Relaxed structures: Pbam Bi2Al4O9(001) on Fd-3m Si(110)

2 cells of Bi2Al4O9(001) on 6 of Si(110), with [100] along [1-10]; the film is strained by +0.5% and −0.2% in the plane and +0.0% along its normal. The learned potential PET-MAD placed the film on the substrate, for up to three pairs of terminations. DFT then relaxed up to 6 Å on each side of the interface, with the rest of the substrate held and the rest of the film rigid, and the same atoms of each slab alone.

The interface (64 Al, 32 Bi, 12 H, 144 O and 144 Si atoms), relaxed in r2SCAN+rVV10:
396
Lattice="7.6806 0 0 0 16.293 0 0 0 60.48" pbc="T T F"
H 0.008 2.223 6.914
H 3.848 2.223 6.914
H 1.932 4.58 6.914
H 5.772 4.58 6.914
H 0.008 7.654 6.914
H 3.848 7.654 6.914
H 1.932 10.011 6.914
H 5.772 10.011 6.914
H 0.008 13.085 6.914
H 3.848 13.085 6.914
H 1.932 15.443 6.914
H 5.772 15.443 6.914
Si 1.927 0.02 8.13
Si 5.768 0.02 8.13
Si 0.008 1.355 8.131
Si 3.849 1.355 8.131
Si 1.927 5.451 8.13
Si 5.768 5.451 8.13
Si 0.008 6.786 8.131
Si 3.849 6.786 8.131
Si 1.927 10.882 8.13
Si 5.768 10.882 8.13
Si 0.008 12.217 8.131
Si 3.849 12.217 8.131
Si 0.006 2.723 10.03
Si 3.846 2.723 10.03
Si 1.927 4.077 10.029
Si 5.767 4.077 10.029
Si 0.006 8.154 10.03
Si 3.846 8.154 10.03
Si 1.927 9.508 10.029
Si 5.767 9.508 10.029
Si 0.006 13.585 10.03
Si 3.846 13.585 10.03
Si 1.927 14.939 10.029
Si 5.767 14.939 10.029
Si 1.922 0.004 11.944
Si 5.763 0.004 11.944
Si 0.004 1.359 11.943
Si 3.844 1.359 11.943
Si 1.922 5.435 11.944
Si 5.763 5.435 11.944
Si 0.004 6.79 11.943
Si 3.844 6.79 11.943
Si 1.922 10.866 11.944
Si 5.763 10.866 11.944
Si 0.004 12.221 11.943
Si 3.844 12.221 11.943
Si 0 2.716 13.857
Si 3.84 2.716 13.857
Si 1.92 4.073 13.857
Si 5.76 4.073 13.857
Si 0 8.146 13.857
Si 3.84 8.146 13.857
Si 1.92 9.504 13.857
Si 5.76 9.504 13.857
Si 0 13.578 13.857
Si 3.84 13.578 13.857
Si 1.92 14.935 13.857
Si 5.76 14.935 13.857
Si 1.92 0 15.777
Si 5.76 0 15.777
Si 0 1.358 15.777
Si 3.84 1.358 15.777
Si 1.92 5.431 15.777
Si 5.76 5.431 15.777
Si 0 6.789 15.777
Si 3.84 6.789 15.777
Si 1.92 10.862 15.777
Si 5.76 10.862 15.777
Si 0 12.22 15.777
Si 3.84 12.22 15.777
Si 0 2.716 17.697
Si 3.84 2.716 17.697
Si 1.92 4.073 17.697
Si 5.76 4.073 17.697
Si 0 8.146 17.697
Si 3.84 8.146 17.697
Si 1.92 9.504 17.697
Si 5.76 9.504 17.697
Si 0 13.578 17.697
Si 3.84 13.578 17.697
Si 1.92 14.935 17.697
Si 5.76 14.935 17.697
Si 1.92 0 19.618
Si 5.76 0 19.618
Si 0 1.358 19.618
Si 3.84 1.358 19.618
Si 1.92 5.431 19.618
Si 5.76 5.431 19.618
Si 0 6.789 19.618
Si 3.84 6.789 19.618
Si 1.92 10.862 19.618
Si 5.76 10.862 19.618
Si 0 12.22 19.618
Si 3.84 12.22 19.618
Si 0 2.716 21.538
Si 3.84 2.716 21.538
Si 1.92 4.073 21.538
Si 5.76 4.073 21.538
Si 0 8.146 21.538
Si 3.84 8.146 21.538
Si 1.92 9.504 21.538
Si 5.76 9.504 21.538
Si 0 13.578 21.538
Si 3.84 13.578 21.538
Si 1.92 14.935 21.538
Si 5.76 14.935 21.538
Si 1.92 0 23.458
Si 5.76 0 23.458
Si 0 1.358 23.458
Si 3.84 1.358 23.458
Si 1.92 5.431 23.458
Si 5.76 5.431 23.458
Si 0 6.789 23.458
Si 3.84 6.789 23.458
Si 1.92 10.862 23.458
Si 5.76 10.862 23.458
Si 0 12.22 23.458
Si 3.84 12.22 23.458
Si 3.857 2.773 25.284
Si 7.663 13.576 25.338
Si 5.763 14.903 25.322
Si 0.023 2.706 25.369
Si 1.928 4.094 25.426
Si 5.809 4.075 25.389
Si 3.842 8.128 25.43
Si 1.91 9.533 25.406
Si 5.742 9.531 25.434
Si 3.828 13.603 25.366
Si 1.9 14.938 25.406
Si 7.679 8.134 25.455
Si 3.861 1.267 27.012
Si 7.639 1.253 27.243
Si 1.878 11.106 27.185
Si 5.702 16.188 27.249
Si 3.962 6.605 27.333
Si 7.537 12.292 27.28
Si 5.915 5.289 27.401
Si 0.077 6.75 27.419
Si 5.622 10.922 27.365
Si 3.783 12.435 27.393
Si 1.925 16.284 27.355
Si 1.973 5.327 27.471
Si 4.119 8.498 28.611
Si 4.175 2.515 28.873
Si 0.002 2.83 28.933
Si 2.057 9.61 28.902
Si 7.417 13.808 29.045
Si 0.113 8.307 29.199
Si 2.202 3.62 29.252
Si 5.885 9.709 29.401
Si 1.592 15.117 29.428
Si 5.505 15.149 29.354
Si 5.809 4.096 29.497
Si 3.611 13.682 29.488
O 3.73 12.535 30.636
O 1 15.919 30.734
Bi 3.843 0.739 30.821
O 2.465 3.989 30.814
O 0.385 7.732 30.761
Bi 0.429 5.385 31.448
Bi 2.625 9.139 31.449
Bi 0.482 12.954 31.483
O 0.532 1.856 32.089
Al 0.054 0.154 32.269
O 4.294 2.366 32.252
O 6.481 6.609 32.308
O 0.708 9.847 32.337
O 4.072 10.488 32.328
O 2.351 13.899 32.306
O 6.841 14.391 32.284
Al 3.324 4.052 32.397
O 2.363 5.851 32.39
Al 3.469 12.334 32.398
Al 7.385 8.237 32.455
O 7.395 4.327 33.399
O 6.313 0.645 33.498
Al 0.695 2.791 33.533
O 4.491 4.806 33.6
Al 6.077 5.538 33.649
Al 4.704 1.355 33.691
O 6.279 8.97 33.677
O 4.546 13.012 33.656
Al 2.446 15.03 33.7
O 0.877 15.808 33.745
O 2.334 3.428 33.763
Al 2.396 6.896 33.813
O 0.762 7.556 33.773
Al 4.623 9.553 33.77
Al 0.746 10.929 33.793
O 2.35 11.651 33.754
Al 6.204 13.586 33.752
O 3.629 16.29 33.968
O 3.55 8.191 34.075
O 7.223 12.18 34.069
Al 7.3 0.08 34.99
O 0.465 1.848 35.062
O 4.556 2.509 35.058
Al 3.478 4.12 35.076
O 6.302 6.542 35.097
Al 7.324 8.212 35.116
O 4.484 10.677 35.123
Al 3.475 12.303 35.093
O 2.538 13.968 35.143
O 6.348 14.72 35.1
O 2.53 5.788 35.18
O 0.632 9.845 35.181
Bi 2.121 1.436 36.429
O 6.204 0.636 36.505
O 2.385 3.58 36.55
O 4.589 4.699 36.526
O 6.208 8.777 36.533
O 4.6 12.86 36.537
Bi 0.929 13.664 36.535
Bi 4.748 15.04 36.533
O 0.724 15.833 36.514
Bi 6.053 2.788 36.584
Bi 0.927 5.479 36.574
Bi 4.739 6.871 36.561
O 0.742 7.63 36.562
Bi 2.23 9.562 36.583
Bi 6.065 10.971 36.559
O 2.379 11.723 36.554
Al 7.321 0.067 38.014
O 0.612 1.744 37.958
O 4.453 2.461 37.965
Al 3.482 4.139 38.015
O 2.511 5.818 37.963
O 6.349 6.535 37.961
Al 7.321 8.213 38.014
O 0.612 9.891 37.958
O 4.453 10.607 37.965
Al 3.482 12.285 38.015
O 2.511 13.964 37.963
O 6.349 14.682 37.961
O 3.483 0.064 39.378
O 6.266 0.777 39.375
Al 4.622 1.381 39.377
Al 0.78 2.823 39.372
O 2.425 3.429 39.375
O 7.316 4.135 39.37
O 4.534 4.853 39.376
Al 6.18 5.454 39.373
Al 2.341 6.896 39.377
O 0.696 7.5 39.374
O 3.483 8.211 39.378
O 6.266 8.924 39.375
Al 4.622 9.527 39.377
Al 0.78 10.969 39.372
O 2.425 11.576 39.375
O 7.316 12.281 39.37
O 4.534 13 39.376
Al 6.18 13.6 39.373
Al 2.341 15.043 39.377
O 0.696 15.647 39.374
Al 7.322 0.066 40.735
Al 3.481 4.138 40.736
Al 7.322 8.213 40.735
Al 3.481 12.285 40.736
O 0.614 1.745 40.787
O 4.449 2.459 40.79
O 2.507 5.816 40.79
O 6.355 6.532 40.787
O 0.614 9.891 40.787
O 4.449 10.606 40.79
O 2.507 13.963 40.79
O 6.355 14.678 40.787
O 6.223 0.629 42.212
Bi 2.204 1.431 42.211
Bi 6.045 2.775 42.214
O 2.382 3.578 42.213
O 4.579 4.703 42.213
Bi 0.917 5.505 42.215
Bi 4.758 6.847 42.209
O 0.74 7.651 42.212
O 6.223 8.776 42.212
Bi 2.204 9.577 42.211
Bi 6.045 10.921 42.214
O 2.382 11.724 42.213
O 4.579 12.849 42.213
Bi 0.917 13.651 42.215
Bi 4.758 14.994 42.209
O 0.74 15.797 42.212
O 0.612 1.744 43.633
O 4.453 2.461 43.641
O 2.511 5.818 43.638
O 6.349 6.535 43.637
O 0.612 9.891 43.633
O 4.453 10.607 43.641
O 2.511 13.964 43.638
O 6.349 14.682 43.637
Al 7.321 0.067 43.69
Al 3.482 4.139 43.69
Al 7.321 8.213 43.69
Al 3.482 12.285 43.69
Al 0.78 2.823 45.048
O 7.316 4.135 45.046
Al 6.18 5.454 45.048
O 0.696 7.5 45.049
Al 0.78 10.969 45.048
O 7.316 12.281 45.046
Al 6.18 13.6 45.048
O 0.696 15.647 45.049
O 3.483 0.064 45.054
O 6.266 0.777 45.051
Al 4.622 1.381 45.053
O 2.425 3.429 45.05
O 4.534 4.853 45.051
Al 2.341 6.896 45.052
O 3.483 8.211 45.054
O 6.266 8.924 45.051
Al 4.622 9.527 45.053
O 2.425 11.576 45.05
O 4.534 13 45.051
Al 2.341 15.043 45.052
Al 7.322 0.066 46.41
Al 3.481 4.138 46.411
Al 7.322 8.213 46.41
Al 3.481 12.285 46.411
O 0.614 1.745 46.462
O 4.449 2.459 46.466
O 2.507 5.816 46.465
O 6.355 6.532 46.462
O 0.614 9.891 46.462
O 4.449 10.606 46.466
O 2.507 13.963 46.465
O 6.355 14.678 46.462
O 6.223 0.629 47.888
Bi 2.204 1.431 47.886
Bi 6.045 2.775 47.889
O 2.382 3.578 47.888
O 4.579 4.703 47.889
Bi 0.917 5.505 47.891
Bi 4.758 6.847 47.885
O 0.74 7.651 47.887
O 6.223 8.776 47.888
Bi 2.204 9.577 47.886
Bi 6.045 10.921 47.889
O 2.382 11.724 47.888
O 4.579 12.849 47.889
Bi 0.917 13.651 47.891
Bi 4.758 14.994 47.885
O 0.74 15.797 47.887
Al 7.326 0.061 49.34
O 4.406 2.455 49.267
Al 3.476 4.133 49.342
O 6.394 6.53 49.265
Al 7.326 8.207 49.34
O 4.406 10.601 49.267
Al 3.476 12.28 49.342
O 6.394 14.676 49.265
O 0.664 1.706 49.373
O 2.459 5.78 49.375
O 0.664 9.853 49.373
O 2.459 13.927 49.375
O 3.365 0.124 50.522
O 7.433 4.191 50.52
O 3.365 8.271 50.522
O 7.433 12.338 50.52
O 6.143 0.683 50.601
O 4.66 4.755 50.601
O 6.143 8.829 50.601
O 4.66 12.901 50.601
Al 4.539 1.375 50.67
Al 6.263 5.447 50.667
Al 4.539 9.522 50.67
Al 6.263 13.594 50.667
Al 0.804 2.834 50.773
Al 2.32 6.909 50.775
Al 0.804 10.981 50.773
Al 2.32 15.056 50.775
O 2.477 3.422 50.867
O 0.645 7.496 50.864
O 2.477 11.569 50.867
O 0.645 15.642 50.864
Al 7.074 0.035 51.994
Al 3.728 4.11 51.995
Al 7.074 8.181 51.994
Al 3.728 12.257 51.995
O 4.601 2.413 52.137
O 6.201 6.487 52.132
O 4.601 10.56 52.137
O 6.201 14.634 52.132
O 0.226 1.877 52.166
O 2.9 5.954 52.169
O 0.226 10.024 52.166
O 2.9 14.1 52.169
Bi 6.299 2.52 53.437
Bi 4.511 6.594 53.438
Bi 6.299 10.666 53.437
Bi 4.511 14.741 53.438
O 6.273 0.453 53.553
O 4.534 4.527 53.552
O 6.273 8.6 53.553
O 4.534 12.674 53.552

The strained slab of Pbam Bi2Al4O9(001) alone (64 Al, 32 Bi and 144 O atoms), relaxed in r2SCAN+rVV10:
240
Lattice="7.6806 0 0 0 16.293 0 0 0 35.84" pbc="T T F"
O 2.416 3.743 6.584
O 0.708 7.816 6.584
O 2.416 11.889 6.584
O 0.709 15.963 6.584
Bi 2.45 1.672 6.704
Bi 0.676 5.745 6.703
Bi 2.449 9.819 6.704
Bi 0.676 13.892 6.703
O 0.76 1.78 8.008
O 4.066 2.32 7.959
O 2.366 5.854 8.008
O 6.74 6.392 7.959
O 0.76 9.927 8.008
O 4.066 10.467 7.959
O 2.366 14 8.008
O 6.74 14.538 7.959
Al 7.571 0.081 8.142
Al 3.235 4.154 8.143
Al 7.571 8.227 8.143
Al 3.235 12.301 8.143
O 6.317 0.77 9.26
O 4.489 4.844 9.261
O 6.316 8.917 9.26
O 4.489 12.99 9.261
Al 4.646 1.368 9.361
Al 6.159 5.44 9.361
Al 4.646 9.514 9.361
Al 6.159 13.587 9.361
Al 0.697 2.824 9.469
O 2.306 3.508 9.535
Al 2.428 6.897 9.469
O 0.818 7.58 9.534
Al 0.697 10.971 9.469
O 2.306 11.654 9.535
Al 2.428 15.044 9.469
O 0.818 15.727 9.534
O 3.587 0.017 9.619
O 7.217 4.088 9.62
O 3.587 8.163 9.619
O 7.217 12.235 9.62
Al 7.305 0.055 10.791
O 4.52 2.499 10.751
Al 3.501 4.129 10.792
O 6.286 6.572 10.751
Al 7.305 8.202 10.791
O 4.519 10.646 10.751
Al 3.501 12.275 10.792
O 6.286 14.719 10.751
O 0.557 1.738 10.866
O 2.569 5.812 10.867
O 0.557 9.884 10.866
O 2.569 13.958 10.867
O 6.199 0.612 12.225
Bi 2.188 1.406 12.237
Bi 6.055 2.791 12.246
O 4.608 4.686 12.226
Bi 0.939 5.48 12.241
Bi 4.751 6.865 12.244
O 6.198 8.759 12.225
Bi 2.188 9.552 12.237
Bi 6.055 10.938 12.246
O 4.608 12.832 12.226
Bi 0.939 13.627 12.241
Bi 4.751 15.011 12.244
O 2.396 3.562 12.261
O 0.73 7.635 12.26
O 2.396 11.708 12.261
O 0.73 15.782 12.26
Al 7.323 0.048 13.718
O 0.614 1.726 13.662
O 4.455 2.442 13.669
Al 3.484 4.12 13.719
O 2.514 5.799 13.666
O 6.351 6.517 13.665
Al 7.323 8.194 13.718
O 0.614 9.872 13.662
O 4.455 10.589 13.669
Al 3.484 12.266 13.719
O 2.514 13.946 13.666
O 6.351 14.663 13.665
O 3.485 0.045 15.082
O 6.269 0.758 15.079
Al 4.624 1.362 15.081
Al 0.782 2.804 15.076
O 2.427 3.411 15.079
O 7.319 4.116 15.074
O 4.536 4.834 15.08
Al 6.183 5.435 15.076
Al 2.344 6.878 15.081
O 0.698 7.481 15.078
O 3.485 8.192 15.082
O 6.269 8.905 15.079
Al 4.624 9.509 15.081
Al 0.782 10.951 15.076
O 2.427 11.557 15.079
O 7.319 12.262 15.074
O 4.536 12.981 15.08
Al 6.183 13.582 15.076
Al 2.344 15.024 15.081
O 0.698 15.628 15.078
Al 7.324 0.048 16.439
Al 3.483 4.12 16.44
Al 7.324 8.194 16.439
Al 3.483 12.266 16.44
O 0.617 1.726 16.491
O 4.452 2.441 16.494
O 2.509 5.798 16.494
O 6.357 6.513 16.491
O 0.617 9.873 16.491
O 4.452 10.587 16.494
O 2.509 13.944 16.494
O 6.357 14.659 16.491
O 6.226 0.611 17.916
Bi 2.206 1.412 17.915
Bi 6.047 2.756 17.918
O 2.384 3.559 17.917
O 4.581 4.684 17.917
Bi 0.919 5.486 17.919
Bi 4.76 6.829 17.913
O 0.742 7.632 17.916
O 6.226 8.757 17.916
Bi 2.206 9.559 17.915
Bi 6.047 10.903 17.918
O 2.384 11.706 17.917
O 4.581 12.83 17.917
Bi 0.919 13.632 17.919
Bi 4.76 14.975 17.913
O 0.742 15.778 17.916
O 0.614 1.726 19.337
O 4.455 2.442 19.345
O 2.514 5.799 19.342
O 6.351 6.517 19.34
O 0.614 9.872 19.337
O 4.455 10.589 19.345
O 2.514 13.946 19.342
O 6.351 14.663 19.34
Al 7.323 0.048 19.393
Al 3.484 4.12 19.394
Al 7.323 8.194 19.393
Al 3.484 12.266 19.394
O 7.319 4.116 20.75
O 7.319 12.262 20.75
O 3.485 0.045 20.758
O 6.269 0.758 20.755
Al 4.624 1.362 20.757
Al 0.782 2.804 20.752
O 2.427 3.411 20.754
O 4.536 4.834 20.755
Al 6.183 5.435 20.752
Al 2.344 6.878 20.756
O 0.698 7.481 20.753
O 3.485 8.192 20.758
O 6.269 8.905 20.755
Al 4.624 9.509 20.757
Al 0.782 10.951 20.752
O 2.427 11.557 20.754
O 4.536 12.981 20.755
Al 6.183 13.582 20.752
Al 2.344 15.024 20.756
O 0.698 15.628 20.753
Al 7.324 0.048 22.114
Al 3.483 4.12 22.115
Al 7.324 8.194 22.114
Al 3.483 12.266 22.115
O 0.617 1.726 22.166
O 4.452 2.441 22.169
O 2.509 5.798 22.169
O 6.357 6.513 22.166
O 0.617 9.873 22.166
O 4.452 10.587 22.169
O 2.509 13.944 22.169
O 6.357 14.659 22.166
O 6.226 0.611 23.592
Bi 2.206 1.412 23.59
Bi 6.047 2.756 23.593
O 2.384 3.559 23.592
O 4.581 4.684 23.593
Bi 0.919 5.486 23.595
Bi 4.76 6.829 23.589
O 0.742 7.632 23.591
O 6.226 8.757 23.592
Bi 2.206 9.559 23.59
Bi 6.047 10.903 23.593
O 2.384 11.706 23.592
O 4.581 12.83 23.593
Bi 0.919 13.632 23.595
Bi 4.76 14.975 23.589
O 0.742 15.778 23.591
Al 7.328 0.042 25.044
O 4.408 2.436 24.971
Al 3.478 4.114 25.046
O 6.397 6.511 24.969
Al 7.328 8.189 25.044
O 4.408 10.582 24.971
Al 3.478 12.261 25.046
O 6.397 14.658 24.969
O 0.666 1.687 25.077
O 2.462 5.761 25.079
O 0.666 9.834 25.077
O 2.462 13.908 25.079
O 3.367 0.106 26.226
O 7.435 4.173 26.224
O 3.367 8.252 26.226
O 7.435 12.319 26.224
O 6.145 0.664 26.305
O 4.662 4.736 26.305
O 6.145 8.811 26.305
O 4.662 12.883 26.305
Al 4.541 1.357 26.374
Al 6.265 5.429 26.371
Al 4.541 9.503 26.374
Al 6.265 13.575 26.371
Al 0.806 2.816 26.477
Al 2.323 6.89 26.479
Al 0.806 10.962 26.477
Al 2.323 15.037 26.479
O 2.479 3.404 26.571
O 0.647 7.477 26.568
O 2.479 11.55 26.571
O 0.647 15.623 26.568
Al 7.076 0.016 27.697
Al 3.73 4.092 27.699
Al 7.076 8.162 27.697
Al 3.73 12.238 27.699
O 4.603 2.395 27.841
O 6.204 6.468 27.835
O 4.603 10.541 27.841
O 6.204 14.615 27.835
O 0.228 1.859 27.87
O 2.902 5.935 27.873
O 0.228 10.005 27.87
O 2.902 14.082 27.873
Bi 6.301 2.501 29.141
Bi 4.513 6.576 29.142
Bi 6.301 10.648 29.141
Bi 4.513 14.722 29.142
O 6.275 0.435 29.257
O 4.536 4.509 29.256
O 6.275 8.581 29.257
O 4.536 12.655 29.256
